Relaxed structures: Ta2Mo5

Films of Ta2Mo5 with (10-11) faces were cut to different thicknesses. Each has the bulk's composition, and bare surfaces. Indices refer to the conventional cell of the ordered crystal (R-3m). On the cubic axes of the simpler crystal in which Mo and Ta aren't told apart, (10-11) is of the type {433}. The in-plane lattice was held at the bulk's, and all atoms relaxed.

The (10-11) surface of Ta2Mo5 (R-3m), 3.8 Å film, relaxed in r2SCAN:
7
Lattice="6.9659 0.0018 0 -1.4568 4.2613 0 0 0 16.2775" pbc="T T F"
Mo 2.279 0.779 6.845
Ta 5.171 4.147 7.093
Mo 2.482 3.228 7.864
Mo 0.001 2.38 8.139
Mo 4.485 1.533 8.413
Ta 1.796 0.614 9.185
Mo 4.688 3.982 9.432

The (10-11) surface of Ta2Mo5 (R-3m), 3.8 Å film, relaxed in PBEsol:
7
Lattice="6.9178 0 0 -1.4478 4.2349 0 0 0 16.2775" pbc="T T F"
Mo 2.268 0.775 6.851
Ta 5.148 4.125 7.09
Mo 2.469 3.209 7.865
Mo 0 2.365 8.139
Mo 4.449 1.521 8.412
Ta 1.769 0.605 9.187
Mo 4.65 3.954 9.426

The (10-11) surface of Ta2Mo5 (R-3m), 3.8 Å film, relaxed in r2SCAN+SOC:
7
Lattice="6.9659 0.0019 0 -1.4567 4.2611 0 0 0 16.2775" pbc="T T F"
Mo 2.279 0.779 6.84
Ta 5.169 4.147 7.096
Mo 2.481 3.228 7.861
Mo 0.001 2.38 8.139
Mo 4.486 1.534 8.416
Ta 1.798 0.615 9.182
Mo 4.688 3.982 9.438

The (10-11) surface of Ta2Mo5 (R-3m), 7.6 Å film, relaxed in r2SCAN:
14
Lattice="6.9659 0.0018 0 -1.4568 4.2613 0 0 0 20.0772" pbc="T T F"
Mo 2.29 0.783 6.747
Ta 5.124 4.131 7.158
Mo 2.522 3.242 7.693
Mo 0.007 2.382 8.113
Mo 4.452 1.522 8.542
Ta 1.828 0.625 9.229
Mo 4.719 3.993 9.756
Mo 2.249 3.148 10.321
Ta -0.369 2.253 10.848
Mo 3.973 1.358 11.535
Mo 1.452 0.496 11.964
Mo 4.446 3.9 12.385
Ta 1.844 3.01 12.919
Mo 6.134 2.097 13.33

The (10-11) surface of Ta2Mo5 (R-3m), 7.6 Å film, relaxed in PBEsol:
14
Lattice="6.9178 0 0 -1.4478 4.2349 0 0 0 20.0772" pbc="T T F"
Mo 2.255 0.771 6.77
Ta 5.091 4.105 7.17
Mo 2.502 3.22 7.703
Mo 0.005 2.367 8.128
Mo 4.412 1.508 8.557
Ta 1.817 0.621 9.245
Mo 4.685 3.967 9.754
Mo 2.232 3.128 10.323
Ta -0.369 2.239 10.832
Mo 3.953 1.352 11.52
Mo 1.443 0.493 11.949
Mo 4.416 3.875 12.374
Ta 1.827 2.99 12.907
Mo 6.11 2.089 13.307

The (10-11) surface of Ta2Mo5 (R-3m), 7.6 Å film, relaxed in r2SCAN+SOC:
14
Lattice="6.9659 0.0019 0 -1.4567 4.2611 0 0 0 20.0772" pbc="T T F"
Mo 2.29 0.783 6.745
Ta 5.125 4.132 7.159
Mo 2.522 3.242 7.692
Mo 0.007 2.382 8.113
Mo 4.452 1.522 8.545
Ta 1.828 0.625 9.229
Mo 4.72 3.993 9.757
Mo 2.248 3.148 10.32
Ta -0.369 2.253 10.848
Mo 3.973 1.358 11.533
Mo 1.452 0.496 11.965
Mo 4.446 3.899 12.386
Ta 1.843 3.01 12.919
Mo 6.135 2.097 13.332

The (10-11) surface of Ta2Mo5 (R-3m), 11.4 Å film, relaxed in r2SCAN:
21
Lattice="6.9659 0.0018 0 -1.4568 4.2613 0 0 0 23.8769" pbc="T T F"
Mo 2.304 0.788 6.726
Ta 5.133 4.134 7.147
Mo 2.519 3.241 7.698
Mo -0.013 2.375 8.114
Mo 4.458 1.524 8.584
Ta 1.818 0.622 9.2
Mo 4.729 3.996 9.73
Mo 2.259 3.152 10.292
Ta -0.358 2.257 10.829
Mo 3.996 1.366 11.396
Mo 1.458 0.498 11.938
Mo 4.43 3.894 12.481
Ta 1.817 3.001 13.048
Mo 6.166 2.108 13.585
Mo 3.696 1.264 14.146
Ta 1.098 0.375 14.677
Mo 3.967 3.736 15.293
Mo 1.472 2.883 15.763
Mo 5.906 2.019 16.179
Ta 3.292 1.126 16.73
Mo 0.612 0.209 17.151

The (10-11) surface of Ta2Mo5 (R-3m), 11.4 Å film, relaxed in PBEsol:
21
Lattice="6.9178 0 0 -1.4478 4.2349 0 0 0 23.8769" pbc="T T F"
Mo 2.27 0.776 6.76
Ta 5.101 4.109 7.169
Mo 2.498 3.219 7.717
Mo -0.015 2.36 8.138
Mo 4.417 1.51 8.604
Ta 1.806 0.617 9.229
Mo 4.696 3.97 9.742
Mo 2.239 3.131 10.306
Ta -0.363 2.241 10.837
Mo 3.973 1.358 11.395
Mo 1.448 0.495 11.938
Mo 4.392 3.867 12.482
Ta 1.81 2.984 13.04
Mo 6.126 2.094 13.571
Mo 3.669 1.254 14.135
Ta 1.09 0.372 14.648
Mo 3.948 3.715 15.273
Mo 1.463 2.865 15.739
Mo 5.868 2.006 16.16
Ta 3.265 1.116 16.708
Mo 0.625 0.214 17.117

The (10-11) surface of Ta2Mo5 (R-3m), 11.4 Å film, relaxed in r2SCAN+SOC:
21
Lattice="6.9659 0.0019 0 -1.4567 4.2611 0 0 0 23.8769" pbc="T T F"
Mo 2.304 0.788 6.724
Ta 5.133 4.134 7.149
Mo 2.52 3.241 7.697
Mo -0.012 2.376 8.113
Mo 4.457 1.524 8.583
Ta 1.818 0.621 9.201
Mo 4.73 3.996 9.733
Mo 2.258 3.152 10.292
Ta -0.357 2.257 10.829
Mo 3.996 1.366 11.396
Mo 1.458 0.498 11.938
Mo 4.429 3.894 12.481
Ta 1.816 3.001 13.048
Mo 6.167 2.108 13.585
Mo 3.695 1.263 14.143
Ta 1.098 0.375 14.676
Mo 3.968 3.736 15.293
Mo 1.471 2.882 15.764
Mo 5.905 2.019 16.18
Ta 3.292 1.126 16.728
Mo 0.612 0.209 17.152
